Relaxed point defects in La6SnGe2S14 (P3)

Each is one defect in a periodic cell, named by the atoms that it adds and removes. Nearby atoms may have rearranged, and its site needn't be the most stable one. Unless it was free, the lattice is the bulk crystal's, which may come from another functional.

One interstitial H atom (Ge6HLa18S42Sn3, charge +1), loosely relaxed in r2SCAN:
70
Lattice="10.5151 0 -5.8448 -5.2575 9.1063 -5.8448 5.2575 9.1063 5.8448" pbc="T T T"
Sn 5.264 9.078 -10.078
La 2.123 10.144 -8.666
La 7.854 11.246 -8.672
La 5.867 5.812 -8.618
S 3.41 7.454 -8.643
S 7.586 8.291 -8.641
S 4.77 11.655 -8.598
S -0.364 10.104 -7.151
S 7.208 3.685 -7.14
S 8.994 13.5 -7.149
La 9.945 3.298 -5.905
La 2.725 6.922 -5.81
La -2.079 7.981 -5.811
La 8.414 7.995 -5.835
La 7.925 16.055 -5.828
S 5.704 6.718 -5.699
S 3.022 9.897 -5.705
S 7.102 10.683 -5.725
La 4.657 12.382 -5.664
S 1.573 4.727 -4.263
S 8.614 5.401 -4.3
S 0.4 8.096 -4.26
S 10.915 8.13 -4.299
Sn 5.281 9.063 -4.256
S 6.828 13.844 -4.245
S 3.331 14.513 -4.241
S 5.287 2.991 -4.064
S 0.018 12.13 -4.075
S 10.529 12.146 -4.07
Ge 0.011 6.071 -3.397
Ge 10.547 6.128 -3.415
Ge 5.276 15.192 -3.368
La 0.592 14.955 -2.883
La 2.561 2.127 -2.85
La 5.882 5.8 -2.832
S 3.443 7.497 -2.801
S 7.589 8.285 -2.801
La 2.146 10.212 -2.818
La 12.661 10.212 -2.846
La 7.814 11.24 -2.834
S 4.814 11.5 -2.784
H 9.707 3.863 -2.51
S 7.206 3.683 -1.294
S 3.699 4.335 -1.31
S -0.346 10.141 -1.304
S 10.168 10.09 -1.317
S 1.94 12.883 -1.303
S 8.972 13.429 -1.283
S 0.014 6.075 -1.209
S 10.504 6.063 -1.216
S 5.276 15.185 -1.184
Ge 5.265 3.016 -0.415
Ge 10.534 12.096 -0.401
Ge 0.026 12.16 -0.407
La 2.731 6.938 0.013
La 8.405 7.972 0.012
La 4.669 12.408 0.022
S 5.703 6.699 0.123
S 3.009 9.929 0.129
S 7.097 10.642 0.142
S 1.816 1.514 0.172
S 13.571 9.891 0.154
S 0.376 16.025 0.273
S 1.567 4.736 1.573
S 10.887 8.103 1.585
Sn 5.271 9.099 1.568
S 3.325 14.492 1.58
S 4.828 11.488 3.028
S 3.398 7.495 3.051
S 7.561 8.292 3.07

One interstitial H atom (Ge6HLa18S42Sn3, charge -1), loosely relaxed in r2SCAN:
70
Lattice="10.5151 0 -5.8448 -5.2575 9.1063 -5.8448 5.2575 9.1063 5.8448" pbc="T T T"
Sn 5.26 9.105 -10.081
La 5.91 5.832 -8.654
La 2.134 10.226 -8.655
S 3.419 7.501 -8.634
S 7.597 8.314 -8.603
La 7.764 11.273 -8.632
S 4.79 11.521 -8.629
S 7.272 3.706 -7.161
S -0.368 10.139 -7.134
S 8.947 13.481 -7.126
La 9.946 3.298 -5.815
La 2.74 6.935 -5.821
La -2.127 7.999 -5.788
La 8.388 8.022 -5.772
La 4.626 12.406 -5.799
La 7.962 16.052 -5.804
S 5.743 6.696 -5.728
S 2.981 9.903 -5.722
S 7.038 10.698 -5.684
S 1.596 4.739 -4.279
S 8.592 5.404 -4.259
S 0.381 8.08 -4.264
S 10.897 8.106 -4.256
Sn 5.251 9.116 -4.278
S 6.781 13.866 -4.236
S 3.311 14.528 -4.241
S 5.312 3.039 -4.062
S -0.033 12.161 -4.063
S 10.519 12.166 -4.049
Ge 0.016 6.052 -3.392
Ge 10.528 6.085 -3.381
Ge 5.247 15.235 -3.372
S 4.647 11.405 -2.922
La 2.551 2.159 -2.809
La 5.864 5.876 -2.834
S 3.392 7.505 -2.786
S 7.558 8.317 -2.756
La 2.055 10.189 -2.831
La 12.679 10.234 -2.849
La 0.58 14.976 -2.808
La 7.669 11.385 -2.674
H 6.467 12.722 -1.411
S 7.179 3.743 -1.292
S 3.701 4.386 -1.312
S 10.174 10.142 -1.317
S -0.406 10.151 -1.267
S 1.916 12.836 -1.33
S 9.068 13.494 -1.256
S 0.006 6.083 -1.199
S 10.522 6.063 -1.191
S 5.223 15.316 -1.192
Ge 5.246 3.054 -0.401
Ge 10.602 12.133 -0.404
Ge 0.008 12.169 -0.38
La 4.754 12.439 -0.121
La 2.714 6.966 0.029
La 8.413 7.969 0.021
S 2.999 9.918 0.121
S 1.85 1.576 0.175
S 5.684 6.743 0.157
S 13.542 9.922 0.168
S 7.104 10.564 0.234
S 0.429 15.846 0.16
S 1.576 4.747 1.59
S 10.894 8.136 1.569
Sn 5.259 9.121 1.607
S 3.345 14.482 1.563
S 3.357 7.491 3.097
S 7.551 8.319 3.089
S 4.86 11.512 3.078

One interstitial H atom (Ge6HLa18S42Sn3, atomic moments summing to 0.7 μB), loosely relaxed in r2SCAN:
70
Lattice="10.5151 0 -5.8448 -5.2575 9.1063 -5.8448 5.2575 9.1063 5.8448" pbc="T T T"
Sn 5.256 9.105 -10.101
La 5.901 5.839 -8.692
La 2.143 10.224 -8.676
La 7.766 11.262 -8.661
S 3.419 7.503 -8.649
S 7.59 8.304 -8.61
S 4.799 11.523 -8.632
S 7.264 3.742 -7.148
S -0.345 10.126 -7.127
S 8.924 13.463 -7.116
La 9.949 3.304 -5.823
La 2.698 6.928 -5.838
La -2.123 7.994 -5.795
La 8.416 8.005 -5.789
La 4.639 12.418 -5.814
La 7.948 16.054 -5.811
S 5.692 6.826 -5.659
S 3.063 9.871 -5.69
S 6.99 10.62 -5.634
S 1.606 4.746 -4.263
S 8.584 5.407 -4.256
S 0.385 8.084 -4.253
Sn 5.252 9.11 -4.28
S 10.887 8.113 -4.242
S 6.781 13.862 -4.238
S 3.311 14.505 -4.234
S 5.314 3.032 -4.06
S -0.034 12.155 -4.059
S 10.521 12.172 -4.049
Ge 0.016 6.052 -3.388
Ge 10.525 6.086 -3.381
Ge 5.244 15.226 -3.371
La 12.676 10.248 -2.851
S 4.692 11.311 -2.937
La 2.56 2.16 -2.806
La 5.875 5.835 -2.811
S 3.492 7.567 -2.844
S 7.436 8.367 -2.813
La 2.043 10.194 -2.816
La 0.574 14.965 -2.81
La 7.687 11.41 -2.663
H 6.448 12.728 -1.412
S 7.193 3.71 -1.277
S 3.703 4.385 -1.303
S 10.173 10.143 -1.314
S -0.424 10.154 -1.265
S 1.918 12.836 -1.326
S 0.035 6.092 -1.196
S 10.497 6.077 -1.193
S 9.091 13.525 -1.243
S 5.203 15.3 -1.191
Ge 5.247 3.044 -0.396
Ge 10.604 12.134 -0.401
Ge 0.004 12.169 -0.38
La 4.763 12.429 -0.096
La 8.401 7.974 0.041
S 5.696 6.733 0.148
La 2.731 6.978 0.055
S 2.983 9.919 0.11
S 0.422 15.842 0.149
S 1.861 1.579 0.165
S 13.535 9.931 0.158
S 7.116 10.569 0.236
S 1.575 4.753 1.591
S 10.884 8.129 1.573
Sn 5.262 9.124 1.617
S 3.349 14.479 1.567
S 3.357 7.492 3.086
S 7.543 8.319 3.068
S 4.86 11.51 3.064
